Relaxed surfaces of Cs13Nb2In6As10 (P-1)

Miller indices refer to the conventional cell with roughly a = 9.6 Å, b = 9.6 Å, c = 13.9 Å, alpha = 83.8°, beta = 80.3°, gamma = 65.0°. A slab's termination, or an adsorbate's site, needn't be the most stable one. Unless it was free, the lattice is the bulk crystal's, which may come from another functional.

A (10-1) slab (20 As, 26 Cs, 12 In and 4 Nb atoms), relaxed in r2SCAN+rVV10:
62
Lattice="9.5434 0 0 -4.1535 17.1953 0 0 0 29.8671" pbc="T T F"
Cs 2.699 5.039 8.03
Cs -1.359 9.48 8.917
In 4.579 10.819 9.103
Cs -1.904 13.492 9.148
As 4.574 8.021 9.254
Cs 7.28 5.288 9.687
As 4.749 2.08 9.816
Cs 8.321 0.906 9.944
In 0.363 16.489 10.13
As 0.778 6.989 10.225
As 1.932 10.941 10.242
Cs 3.649 14.147 10.429
Nb 2.557 8.559 10.657
In 2.211 1.99 11
As -2.254 16.343 11.446
Cs 3.944 5.261 11.579
As 6.154 11.295 11.627
In 5.775 8.494 11.738
Nb 5.403 1.87 12.224
As 7.249 3.321 12.61
In 3.425 11.18 12.645
Cs -0.036 13.322 12.586
As 1.878 16.654 12.648
Cs -0.315 9.351 13.032
As 3.269 8.419 13.105
Cs 0.531 5.288 13.427
As 3.373 2.484 13.624
In -0.708 16.938 13.585
Cs 5.757 14.057 13.862
Cs -0.068 1.001 14.042
Cs 5.903 5.705 14.755
Cs 6.015 9.976 15.113
Cs 2.442 14.68 15.825
Cs 6.16 1.624 16.005
As -0.999 13.197 16.243
In -1.071 15.938 16.282
Cs 1.843 10.392 16.441
Cs 2.689 6.33 16.835
As -0.895 7.262 16.762
In -1.051 4.5 17.222
As -3.657 16.222 17.219
Cs 2.41 2.359 17.281
As 4.668 12.36 17.257
Nb -3.029 13.811 17.643
In 6.143 7.187 18.129
As 5.764 4.385 18.24
Cs -1.57 10.42 18.288
As 0.474 16.533 18.421
In 0.163 13.691 18.867
Nb -0.183 7.122 19.21
Cs 8.269 1.533 19.439
As 0.442 4.74 19.625
As 1.596 8.692 19.642
In -2.142 16.387 19.737
Cs 3.597 14.775 19.923
As -2.375 13.601 20.051
Cs 4.637 10.393 20.18
As 7.344 7.66 20.613
Cs 4.278 2.189 20.719
In 7.339 4.862 20.764
Cs 3.733 6.201 20.95
Cs -0.325 10.642 21.837

A (10-1) slab with CO added as an adsorbate (20 As, 1 C, 26 Cs, 12 In, 4 Nb and 1 O atoms), relaxed in r2SCAN+rVV10 with the first 46 atoms held:
64
Lattice="9.5434 0 0 -4.1535 17.1953 0 0 0 29.8671" pbc="T T F"
Cs 2.697 5.04 6.78
Cs -1.359 9.479 7.669
In 4.579 10.819 7.855
Cs -1.903 13.489 7.899
As 4.574 8.021 8.005
Cs 7.28 5.287 8.438
As 4.748 2.079 8.566
Cs 8.32 0.906 8.695
In 0.362 16.488 8.88
As 0.778 6.989 8.977
As 1.932 10.941 8.994
Cs 3.65 14.147 9.181
Nb 2.557 8.559 9.409
In 2.21 1.989 9.75
As -2.255 16.342 10.196
Cs 3.943 5.26 10.329
As 6.154 11.295 10.378
In 5.775 8.493 10.489
Nb 5.402 1.869 10.973
Cs -0.036 13.321 11.337
As 7.248 3.32 11.36
In 3.426 11.18 11.396
As 1.877 16.654 11.398
Cs -0.315 9.349 11.785
As 3.269 8.419 11.857
Cs 0.531 5.287 12.177
In -0.709 16.937 12.335
As 3.371 2.483 12.373
Cs 5.758 14.056 12.613
Cs -0.069 1 12.792
Cs 5.902 5.705 13.504
Cs 6.015 9.976 13.863
Cs 2.443 14.681 14.575
Cs 6.159 1.624 14.754
As -0.997 13.198 14.994
In -1.071 15.939 15.032
Cs 1.843 10.394 15.19
As -0.895 7.262 15.51
Cs 2.689 6.331 15.583
Cs 2.41 2.36 16.03
In -1.052 4.501 15.971
As 4.67 12.36 16.007
As -3.657 16.222 15.969
Nb -3.028 13.812 16.394
In 6.143 7.187 16.878
As 5.763 4.386 16.989
Cs -1.53 10.418 17.065
As 0.471 16.546 17.175
In 0.162 13.697 17.618
Nb -0.143 7.095 18.099
Cs 8.224 1.487 18.189
As 1.701 8.759 18.283
As 0.418 4.651 18.368
In -2.152 16.383 18.486
Cs 3.592 14.757 18.685
As -2.372 13.599 18.8
Cs 4.687 10.458 18.975
As 7.249 7.653 19.362
Cs 4.208 2.18 19.493
In 7.283 4.82 19.503
Cs 3.736 6.239 19.799
C 0.511 7.216 20.08
Cs -0.235 10.506 20.704
O 0.851 7.285 21.204

A (10-1) slab with CO added as an adsorbate (20 As, 1 C, 26 Cs, 12 In, 4 Nb and 1 O atoms), relaxed in r2SCAN+rVV10 with the first 46 atoms held:
64
Lattice="9.5434 0 0 -4.1535 17.1953 0 0 0 29.8671" pbc="T T F"
Cs 2.697 5.04 6.78
Cs -1.359 9.479 7.669
In 4.579 10.819 7.855
Cs -1.903 13.489 7.899
As 4.574 8.021 8.005
Cs 7.28 5.287 8.438
As 4.748 2.079 8.566
Cs 8.32 0.906 8.695
In 0.362 16.488 8.88
As 0.778 6.989 8.977
As 1.932 10.941 8.994
Cs 3.65 14.147 9.181
Nb 2.557 8.559 9.409
In 2.21 1.989 9.75
As -2.255 16.342 10.196
Cs 3.943 5.26 10.329
As 6.154 11.295 10.378
In 5.775 8.493 10.489
Nb 5.402 1.869 10.973
Cs -0.036 13.321 11.337
As 7.248 3.32 11.36
In 3.426 11.18 11.396
As 1.877 16.654 11.398
Cs -0.315 9.349 11.785
As 3.269 8.419 11.857
Cs 0.531 5.287 12.177
In -0.709 16.937 12.335
As 3.371 2.483 12.373
Cs 5.758 14.056 12.613
Cs -0.069 1 12.792
Cs 5.902 5.705 13.504
Cs 6.015 9.976 13.863
Cs 2.443 14.681 14.575
Cs 6.159 1.624 14.754
As -0.997 13.198 14.994
In -1.071 15.939 15.032
Cs 1.843 10.394 15.19
As -0.895 7.262 15.51
Cs 2.689 6.331 15.583
Cs 2.41 2.36 16.03
In -1.052 4.501 15.971
As 4.67 12.36 16.007
As -3.657 16.222 15.969
Nb -3.028 13.812 16.394
In 6.143 7.187 16.878
As 5.763 4.386 16.989
Cs -1.573 10.428 17.04
As 0.476 16.542 17.169
In 0.165 13.697 17.612
Nb -0.192 7.129 17.961
Cs 8.269 1.519 18.188
As 0.439 4.752 18.369
As 1.571 8.722 18.448
In -2.14 16.392 18.481
Cs 3.594 14.753 18.701
As -2.372 13.61 18.798
Cs 4.649 10.387 18.942
As 7.335 7.644 19.354
Cs 4.284 2.177 19.481
In 7.337 4.851 19.51
Cs 3.711 6.182 19.715
Cs -0.487 10.684 20.625
C 2.657 8.879 21.156
O 2.114 9.647 21.823

A (10-1) slab with CO added as an adsorbate (20 As, 1 C, 26 Cs, 12 In, 4 Nb and 1 O atoms), relaxed in r2SCAN+rVV10 with the first 46 atoms held:
64
Lattice="9.5434 0 0 -4.1535 17.1953 0 0 0 29.8671" pbc="T T F"
Cs 2.697 5.04 6.78
Cs -1.359 9.479 7.669
In 4.579 10.819 7.855
Cs -1.903 13.489 7.899
As 4.574 8.021 8.005
Cs 7.28 5.287 8.438
As 4.748 2.079 8.566
Cs 8.32 0.906 8.695
In 0.362 16.488 8.88
As 0.778 6.989 8.977
As 1.932 10.941 8.994
Cs 3.65 14.147 9.181
Nb 2.557 8.559 9.409
In 2.21 1.989 9.75
As -2.255 16.342 10.196
Cs 3.943 5.26 10.329
As 6.154 11.295 10.378
In 5.775 8.493 10.489
Nb 5.402 1.869 10.973
Cs -0.036 13.321 11.337
As 7.248 3.32 11.36
In 3.426 11.18 11.396
As 1.877 16.654 11.398
Cs -0.315 9.349 11.785
As 3.269 8.419 11.857
Cs 0.531 5.287 12.177
In -0.709 16.937 12.335
As 3.371 2.483 12.373
Cs 5.758 14.056 12.613
Cs -0.069 1 12.792
Cs 5.902 5.705 13.504
Cs 6.015 9.976 13.863
Cs 2.443 14.681 14.575
Cs 6.159 1.624 14.754
As -0.997 13.198 14.994
In -1.071 15.939 15.032
Cs 1.843 10.394 15.19
As -0.895 7.262 15.51
Cs 2.689 6.331 15.583
Cs 2.41 2.36 16.03
In -1.052 4.501 15.971
As 4.67 12.36 16.007
As -3.657 16.222 15.969
Nb -3.028 13.812 16.394
In 6.143 7.187 16.878
As 5.763 4.386 16.989
As 0.48 16.598 17.155
Cs -1.352 10.523 17.433
In 0.114 13.82 17.568
Nb -0.176 7.061 17.948
Cs 8.218 1.448 18.135
As 0.445 4.681 18.357
As 1.647 8.574 18.414
In -2.178 16.448 18.452
As -2.364 13.704 18.808
Cs 3.511 14.606 18.754
Cs 4.642 10.411 18.961
As 7.343 7.557 19.37
C 1.038 11.874 19.443
Cs 4.283 2.148 19.48
In 7.354 4.77 19.494
Cs 3.787 6.102 19.66
O 2.028 12.15 20.005
Cs -0.042 9.479 21.334

A (10-1) slab with CO added as an adsorbate (20 As, 1 C, 26 Cs, 12 In, 4 Nb and 1 O atoms), relaxed in r2SCAN+rVV10 with the first 46 atoms held:
64
Lattice="9.5434 0 0 -4.1535 17.1953 0 0 0 29.8671" pbc="T T F"
Cs 2.697 5.04 6.78
Cs -1.359 9.479 7.669
In 4.579 10.819 7.855
Cs -1.903 13.489 7.899
As 4.574 8.021 8.005
Cs 7.28 5.287 8.438
As 4.748 2.079 8.566
Cs 8.32 0.906 8.695
In 0.362 16.488 8.88
As 0.778 6.989 8.977
As 1.932 10.941 8.994
Cs 3.65 14.147 9.181
Nb 2.557 8.559 9.409
In 2.21 1.989 9.75
As -2.255 16.342 10.196
Cs 3.943 5.26 10.329
As 6.154 11.295 10.378
In 5.775 8.493 10.489
Nb 5.402 1.869 10.973
Cs -0.036 13.321 11.337
As 7.248 3.32 11.36
In 3.426 11.18 11.396
As 1.877 16.654 11.398
Cs -0.315 9.349 11.785
As 3.269 8.419 11.857
Cs 0.531 5.287 12.177
In -0.709 16.937 12.335
As 3.371 2.483 12.373
Cs 5.758 14.056 12.613
Cs -0.069 1 12.792
Cs 5.902 5.705 13.504
Cs 6.015 9.976 13.863
Cs 2.443 14.681 14.575
Cs 6.159 1.624 14.754
As -0.997 13.198 14.994
In -1.071 15.939 15.032
Cs 1.843 10.394 15.19
As -0.895 7.262 15.51
Cs 2.689 6.331 15.583
Cs 2.41 2.36 16.03
In -1.052 4.501 15.971
As 4.67 12.36 16.007
As -3.657 16.222 15.969
Nb -3.028 13.812 16.394
In 6.143 7.187 16.878
As 5.763 4.386 16.989
As 0.483 16.583 17.156
Cs -1.451 10.488 17.361
In 0.131 13.789 17.605
Nb -0.186 7.077 17.953
Cs 8.234 1.453 18.136
As 0.447 4.699 18.363
As 1.607 8.618 18.454
In -2.17 16.43 18.456
Cs 3.548 14.661 18.726
As -2.371 13.686 18.803
Cs 4.604 10.469 18.978
As 7.317 7.552 19.363
Cs 4.284 2.132 19.478
In 7.349 4.768 19.489
Cs 3.783 6.111 19.634
C 1.66 12.244 19.932
O 0.858 11.964 20.71
Cs -0.041 9.117 21.502

A (001) slab (10 As, 13 Cs, 6 In and 2 Nb atoms, net moment 0.8 μB), relaxed in r2SCAN+rVV10 with the first 11 atoms held:
31
Lattice="9.6087 0 0 3.9455 8.6897 0 0 0 29.0001" pbc="T T F"
In 7.934 6.24 12.238
As 4.374 0.362 12.891
Cs 2.094 3.463 13.128
As 5.398 5.76 13.511
Cs 11.358 7.333 13.878
In 5.717 8.52 13.891
Cs 7.452 2.63 14.061
Cs 8.076 6.721 16.108
In 9.81 0.83 16.279
Cs 4.17 2.017 16.292
As 10.13 3.59 16.659
Cs 4.366 7.621 7.489
Cs 9.692 3.665 9.395
As 6.695 6.646 9.825
Cs 10.169 8.143 9.828
As 2.857 5.625 10.305
Cs 5.501 3.231 10.413
In 2.716 0.688 10.454
Nb 4.678 6.794 11.323
As 9.78 0.541 11.668
As 7.314 0.313 17.083
Cs 3.594 5.871 17.055
In 7.614 3.12 17.863
As 1.745 0.091 18.473
Nb 1.219 2.544 18.857
In 12.751 8.659 19.679
As 3.144 3.65 19.753
Cs 5.239 0.959 20.081
As 8.807 2.703 20.34
Cs 5.985 5.587 20.428
Cs 10.634 5.659 21.445

A (01-1) slab (40 As, 52 Cs, 24 In and 8 Nb atoms, net moment 4 μB), relaxed in r2SCAN+rVV10:
124
Lattice="17.0644 0 0 -4.1555 18.7628 0 0 0 30.9542" pbc="T T F"
Cs -0.022 0.495 7.866
Cs 5.47 3.374 8.078
Cs 3.246 12.57 8.191
Cs 11.7 3.18 8.802
In -0.37 12.408 8.974
In 1.905 3.319 9.087
Cs 9.875 12.687 9.055
Cs 0.071 6.497 9.462
Cs 4.522 8.527 9.493
Cs -1.908 15.705 9.523
Cs 2.392 17.994 9.594
As 3.172 0.805 9.789
As 1.061 10.102 9.847
As 6.453 11.858 10.109
As 8.514 2.422 10.166
Cs 12.046 8.892 10.64
As -0.273 2.681 10.816
As -2.432 11.969 10.836
As 1.294 14.301 10.827
Cs 9.778 18.291 10.847
As 3.417 4.964 10.897
Cs 7.065 5.903 10.986
In 7.884 9.635 11.123
Cs 4.895 15.254 11.088
In 9.917 0.206 11.215
As 10.788 5.517 11.497
Nb 1.392 0.958 11.576
Nb -0.735 10.287 11.609
As 8.639 14.962 11.59
In 4.183 2.505 11.698
In 2.057 11.863 11.691
As -3.854 17.612 11.83
As -1.775 8.176 11.998
Nb 9.736 3.47 12.125
Nb 7.632 12.871 12.117
In 4.843 11.233 12.22
In 6.928 1.883 12.3
In 1.199 4.213 12.644
In -0.923 13.552 12.593
Cs 14.099 4.901 12.772
Cs 2.271 7.997 12.782
As 9.442 11.274 12.832
Cs 11.99 14.363 12.793
Cs 0.181 17.352 12.776
As 11.5 1.846 12.89
As 5.803 8.842 13.121
As 3.673 18.238 13.211
As 2.43 1.824 13.738
As 0.321 11.228 13.744
As 8.025 3.732 14.006
Cs 9.362 7.615 13.96
As 5.916 13.064 13.991
Cs 15.699 1.331 14.138
Cs 7.213 16.972 14.085
Cs 13.524 10.704 14.157
Cs 4.535 5.178 14.38
Cs 2.39 14.512 14.367
In 9.401 1.324 14.746
In 7.342 10.673 14.686
Cs -2.7 17.062 15.196
Cs -0.6 7.719 15.285
Cs 11.098 4.497 15.472
Cs 8.981 13.834 15.483
Cs 3.615 10.612 15.669
Cs 5.715 1.268 15.758
In 10.677 17.006 16.208
In 12.736 7.657 16.268
Cs 0.624 3.819 16.587
Cs -1.521 13.152 16.575
Cs 6.555 7.627 16.797
Cs 4.38 17 16.817
Cs 12.866 1.359 16.869
As 12.054 14.599 16.948
As 14.162 5.267 16.964
Cs 10.717 10.716 16.994
As 2.694 7.103 17.21
As 0.585 16.507 17.216
As 16.406 0.093 17.744
As 14.276 9.489 17.833
As 10.637 7.057 18.122
As 8.579 16.485 18.064
Cs 2.834 0.978 18.178
Cs 8.089 3.968 18.161
Cs 0.744 10.334 18.172
Cs 5.98 13.43 18.182
In 1.815 14.118 18.31
In 3.938 4.778 18.361
In 15.236 7.098 18.734
In 13.151 16.448 18.654
Nb 12.447 5.46 18.837
Nb 10.343 14.861 18.829
As 4.789 10.155 18.956
As 6.868 0.718 19.124
In 0.957 6.468 19.264
Nb 3.75 8.044 19.345
In -1.168 15.826 19.256
As 11.44 3.369 19.364
Nb 1.622 17.373 19.378
As 9.291 12.814 19.457
In 10.162 18.125 19.739
In 12.195 8.696 19.832
Cs 15.184 3.077 19.866
Cs 13.014 12.428 19.968
Cs 10.301 0.04 20.107
As 1.721 4.03 20.127
As 5.447 6.362 20.118
As -0.402 13.367 20.057
As 3.288 15.65 20.138
Cs 8.033 9.439 20.314
As 13.626 6.472 20.845
As 11.565 15.909 20.788
As 1.954 8.229 21.107
As -0.158 17.526 21.165
Cs 0.622 0.337 21.36
Cs 4.922 2.625 21.431
Cs -1.507 9.804 21.461
Cs 2.944 11.834 21.492
Cs 10.203 5.644 21.899
In 1.11 15.012 21.868
In 3.384 5.922 21.98
Cs 8.379 15.151 22.152
Cs -0.231 5.761 22.763
Cs -2.455 14.957 22.877
Cs 3.037 17.836 23.088

A (110) slab (20 As, 26 Cs, 12 In and 4 Nb atoms, net moment 2 μB), relaxed in r2SCAN+rVV10 with the first 30 atoms held:
62
Lattice="10.3722 0 0 -0.5239 13.9357 0 0 0 32.3068" pbc="T T F"
Nb 1.38 13.239 12.449
As 7.067 4.012 12.483
As 2.603 11.053 12.714
Cs 6.347 10.507 12.782
In 6.021 6.622 12.964
Cs 3.036 3.776 13.4
Cs 5.448 0.26 13.476
In 9.313 5.059 13.904
As 1.894 0.542 14.483
Cs 1.638 7.74 14.459
As 8.166 7.536 14.708
Cs 8.903 1.21 14.946
Cs 9.665 11.007 14.942
Cs 6.354 4.607 16.151
Cs 5.068 8.745 16.156
As 6.567 12.216 16.389
As 2.99 5.275 16.614
Cs 2.723 12.013 16.638
In 5.944 0.758 17.193
Cs 9.809 5.557 17.622
Cs 1.848 2.041 17.698
In 8.712 13.131 18.134
Cs 8.386 9.246 18.316
As 1.758 8.7 18.384
As 8.19 1.805 18.614
Nb 2.981 6.514 18.648
In 5.591 11.584 18.978
Cs 5.005 3.49 19.531
As 5.332 7.036 19.454
As 4.154 13.88 19.609
Cs 10.028 7.28 7.979
As 8.089 4.2 8.63
As 1.198 10.608 8.817
Cs 7.801 10.835 8.828
In 0.332 13.318 9.072
Cs 4.622 4.179 9.621
Cs 7.111 0.911 9.663
In 3.5 11.868 10.061
As 6.997 7.61 10.501
Cs 3.285 8.163 10.477
As 3.08 0.526 10.588
Nb 8.188 5.383 10.684
Cs 0.073 2.414 11.039
In 0.3 10.443 11.286
As 0.205 5.904 11.478
As 9.346 12.824 11.705
In 9.137 8.116 12.17
In 3.984 9.358 19.863
Nb 7.043 0.439 20.401
As 1.814 5.272 20.497
As 7.716 12.146 20.604
Cs 1.015 11.652 20.743
In 0.793 7.872 20.916
Cs 8.192 4.919 21.34
Cs 0.258 1.689 21.881
In 4.039 6.384 21.929
As 3.073 9.062 22.332
As 7.033 1.673 22.438
Cs 6.897 8.965 22.426
Cs 4.507 12.515 23.116
Cs 4.871 3.4 24.513
Cs 1.245 7.039 24.518

A (01-1) slab (20 As, 26 Cs, 12 In and 4 Nb atoms, net moment 2 μB), relaxed in r2SCAN+rVV10 with the first 25 atoms held:
62
Lattice="9.6087 0 0 3.6899 16.6607 0 0 0 30.9542" pbc="T T F"
In 5.62 1.975 12.585
Cs 2.197 3.946 12.6
As 10.339 11.659 12.928
Cs 7.664 14.856 13.03
As 2.401 7.69 13.138
As 8.156 2.76 13.696
As 7.822 8.583 13.926
Cs 4.232 10.806 14.08
Cs 11.591 15.476 14.168
Cs 5.479 5.449 14.358
In 10.417 9.438 14.723
Cs 1.852 1.154 15.382
Cs 7.635 11.784 15.477
Cs 9.729 5.753 15.572
In 4.854 14.13 16.231
Cs 6.102 1.458 16.596
Cs 3.68 8.092 16.786
Cs 11.039 12.761 16.874
As 7.449 14.984 17.028
As 3.424 4.147 17.258
As 12.87 15.878 17.816
Cs 7.607 8.711 17.925
As 4.932 11.909 18.027
Cs 9.384 2.961 18.354
In 5.961 4.932 18.37
Cs 9.027 0.11 7.767
Cs 7.605 6.034 8.157
In 6.738 2.554 9.066
Cs 9.028 12.51 9.068
Cs 2.266 6.306 9.448
Cs 3.307 1.399 9.496
As 9.457 3.211 9.787
As 9.161 8.939 10.101
As 6.878 0.24 10.774
As 5.462 4.4 10.844
Cs 3.565 13.534 10.815
Cs 5.453 8.167 11.033
In 11.628 9.847 11.151
Nb 8.879 1.527 11.589
As 6.568 11.72 11.622
In 8.038 4.636 11.674
As 1.114 0.064 11.974
Nb 8.396 10.276 12.122
In 9.431 7.203 12.185
Nb 6.885 13.29 18.836
In 5.857 16.383 18.778
As 10.421 6.815 18.902
In 3.559 2.315 19.307
Nb 2.69 5.411 19.354
As 8.699 11.831 19.381
In 3.638 13.728 19.79
Cs 9.804 15.439 19.948
As 6.116 2.561 20.133
As 4.684 6.747 20.113
Cs 11.671 9.878 20.186
As 6.11 14.621 20.847
As 2.123 3.735 21.157
Cs 9.335 0.613 21.506
Cs 8.337 5.423 21.477
Cs 5.943 10.944 21.588
In 4.719 4.613 21.973
Cs 4.048 1.04 22.83

A (01-1) slab (20 As, 26 Cs, 12 In and 4 Nb atoms, net moment 1.6 μB), relaxed in r2SCAN+rVV10 with the first 25 atoms held:
62
Lattice="9.6087 0 0 3.6899 16.6607 0 0 0 30.9542" pbc="T T F"
In 5.62 1.975 12.585
Cs 2.197 3.946 12.6
As 10.339 11.659 12.928
Cs 7.664 14.856 13.03
As 2.401 7.69 13.138
As 8.156 2.76 13.696
As 7.822 8.583 13.926
Cs 4.232 10.806 14.08
Cs 11.591 15.476 14.168
Cs 5.479 5.449 14.358
In 10.417 9.438 14.723
Cs 1.852 1.154 15.382
Cs 7.635 11.784 15.477
Cs 9.729 5.753 15.572
In 4.854 14.13 16.231
Cs 6.102 1.458 16.596
Cs 3.68 8.092 16.786
Cs 11.039 12.761 16.874
As 7.449 14.984 17.028
As 3.424 4.147 17.258
As 12.87 15.878 17.816
Cs 7.607 8.711 17.925
As 4.932 11.909 18.027
Cs 9.384 2.961 18.354
In 5.961 4.932 18.37
Cs 9.037 0.107 7.774
Cs 7.614 6.036 8.187
In 6.737 2.546 9.062
Cs 9.075 12.568 9.132
Cs 3.304 1.39 9.498
Cs 2.269 6.299 9.479
As 9.45 3.215 9.793
As 9.159 8.943 10.1
As 6.877 0.236 10.775
As 5.438 4.388 10.827
Cs 3.576 13.536 10.824
Cs 5.452 8.164 11.05
In 11.626 9.844 11.15
Nb 8.877 1.525 11.59
As 6.567 11.722 11.624
In 8.017 4.635 11.675
As 1.115 0.065 11.978
Nb 8.395 10.277 12.121
In 9.428 7.2 12.183
Nb 6.884 13.291 18.838
In 5.859 16.385 18.778
As 10.42 6.814 18.902
In 3.569 2.316 19.306
Nb 2.69 5.412 19.355
As 8.699 11.832 19.382
In 3.639 13.73 19.792
Cs 9.804 15.442 19.937
As 6.127 2.565 20.141
As 4.685 6.749 20.113
Cs 11.665 9.882 20.175
As 6.11 14.621 20.849
As 2.127 3.731 21.155
Cs 9.332 0.623 21.487
Cs 8.34 5.425 21.479
Cs 5.928 10.897 21.552
In 4.72 4.617 21.975
Cs 4.05 1.038 22.815

A (001) slab (10 As, 13 Cs, 6 In and 2 Nb atoms, net moment 0.8 μB), relaxed in r2SCAN+rVV10:
31
Lattice="9.6087 0 0 3.9455 8.6897 0 0 0 28.1222" pbc="T T F"
In 9.757 0.922 8.173
Cs 8.194 6.723 8.245
Cs 4.117 2.16 8.482
As 10.083 3.649 8.85
Cs 3.401 6.018 9.019
As 7.172 0.355 9.403
In 7.574 3.151 10
As 1.748 0.177 10.478
Nb 1.193 2.61 10.997
In 8.809 0.031 11.626
As 3.053 3.824 11.882
Cs 9.858 6.202 11.942
Cs 5.377 1.314 12.508
As 8.823 2.705 12.568
Cs 5.881 5.67 12.794
Cs 1.973 0.661 14.061
Cs 2.011 4.341 15.329
Cs 8.179 0.007 15.614
As 8.677 7.306 15.554
Cs 7.643 3.809 16.181
As 4.839 6.187 16.24
In 4.747 1.291 16.496
Nb 6.699 7.401 17.125
As 2.199 1.145 17.645
In 9.927 6.86 18.122
As 6.384 0.966 18.72
Cs 4.491 3.993 19.103
As 7.418 6.362 19.272
Cs 3.776 7.851 19.64
In 3.798 0.4 19.949
Cs 9.307 3.288 19.877

A (101) slab (20 As, 26 Cs, 12 In and 4 Nb atoms, net moment 2 μB), relaxed in r2SCAN+rVV10 with the first 26 atoms held:
62
Lattice="9.5434 0 0 -2.555 15.5678 0 0 0 31.8568" pbc="T T F"
Cs 5.21 0.272 12.671
As 7.477 3.537 12.904
In -0.363 10.455 12.852
Cs 6.942 7.353 13.227
Nb 2.874 9.428 13.187
As 2.138 2.385 13.767
In 8.962 1.43 14.183
Cs -0.543 14.24 14.157
As 0.874 8.37 14.343
Cs 3.561 5.801 14.575
As 4.717 9.703 14.669
Cs 4.82 13.274 15.086
Cs -0.085 4.891 15.917
Cs 1.417 11.507 15.94
Cs 5.475 2.556 15.962
Cs 7.558 9.74 16.793
As -1.882 13.312 17.21
Cs 1.829 1.645 17.305
As 1.961 14.644 17.536
In 5.972 6.017 17.696
Cs 3.378 8.774 17.723
As 3.252 5.062 18.112
Cs 7.992 0.093 18.652
Nb -0.039 13.587 18.692
As 7.457 3.909 18.976
In 3.198 12.559 19.027
Cs 9.186 1.223 7.074
Cs 1.734 6.728 8.226
As 6.399 1.889 9.32
Cs 3.707 13.91 9.318
Cs 7.375 5.641 9.425
Cs -0.593 12.755 9.744
As 0.637 3.132 9.825
In 2.023 10.027 9.946
As -0.548 8.773 10.467
Nb 8.146 2.084 10.922
Cs 4.052 3.935 10.935
Cs 5.767 10.691 11.049
In 1.748 0.918 11.177
As 3.511 7.888 11.272
As 6.229 15.383 11.819
In 0.957 7.098 11.945
In 0.588 4.179 12.316
As 2.173 11.673 12.292
Cs 0.174 7.109 19.225
In 4.815 3.281 19.581
As 0.662 11.347 19.6
In 4.447 0.354 19.926
As 6.145 7.64 20.066
As -0.672 15.127 20.605
In 3.643 6.503 20.713
Cs 6.622 12.283 20.779
Cs 1.359 3.497 20.881
Nb 6.787 5.364 20.976
As 3.395 14.234 21.424
In 0.814 12.995 21.945
Cs 3.352 10.165 22.046
As 4.765 4.323 22.085
Cs 7.563 1.857 22.387
As 8.597 5.502 22.494
Cs -1.062 8.958 22.698
Cs 3.696 0.816 23.535

A (011) slab (20 As, 26 Cs, 12 In and 4 Nb atoms), relaxed in r2SCAN+rVV10 with the first 22 atoms held:
62
Lattice="9.6087 0 0 1.9721 15.9566 0 0 0 31.5474" pbc="T T F"
As 5.188 11.097 13.01
As 8.993 12.207 13.617
Cs 5.694 3.147 13.708
In 1.064 7.049 13.807
Cs 9.743 15.642 14.051
As 8.078 5.961 14.233
Cs 2.412 0.911 14.302
In 9.663 3.733 14.741
As 2.656 4.864 14.697
Cs 6.183 13.535 15.634
Cs 2.256 12.241 15.699
Cs 7.863 9.621 15.848
Cs 3.935 8.327 15.914
In 8.092 2.172 16.806
As 5.49 1.041 16.85
Cs 5.734 4.994 17.246
As 2.041 15.901 17.315
Cs 9.985 6.22 17.497
In 9.055 14.813 17.74
Cs 2.452 2.759 17.839
As 10.734 9.655 17.93
As 4.931 10.765 18.538
Cs 7.505 8.321 8.306
Cs 9.99 4.152 8.574
In 6.321 13.98 9.172
As 3.729 12.964 9.534
As 7.721 11.636 9.868
Cs 1.801 0.431 9.983
Cs 5.722 1.879 10.016
In 5.106 10.661 10.118
As 6.881 5.238 10.245
Cs 10.055 14.162 10.23
As 0.946 6.37 11.102
Cs 1.664 10.489 11.342
In 2.264 4.011 11.943
Nb 8.595 5.046 11.915
Cs 4.416 7.14 11.976
As 6.541 14.93 12.022
Cs 7.879 8.845 12.106
As 9.348 2.641 12.194
Nb 7.129 12.491 12.164
In 3.949 13.547 12.247
In 6.17 8.315 19.301
As 8.407 3.264 19.354
Nb 2.99 9.371 19.383
Cs 2.239 13.017 19.441
As 3.577 6.932 19.525
Nb 9.16 0.859 19.632
In 5.882 1.895 19.604
Cs 5.703 14.722 19.571
Cs 8.455 11.373 20.205
As 9.172 15.492 20.446
As 1.266 0.668 21.303
Cs 9.673 7.7 21.318
In 5.012 11.202 21.43
Cs 2.425 4.026 21.532
Cs 6.346 5.474 21.564
As 2.398 10.226 21.68
As 6.389 8.898 22.013
In 3.797 7.882 22.375
Cs 7.765 1.753 22.974
Cs 2.614 13.541 23.241
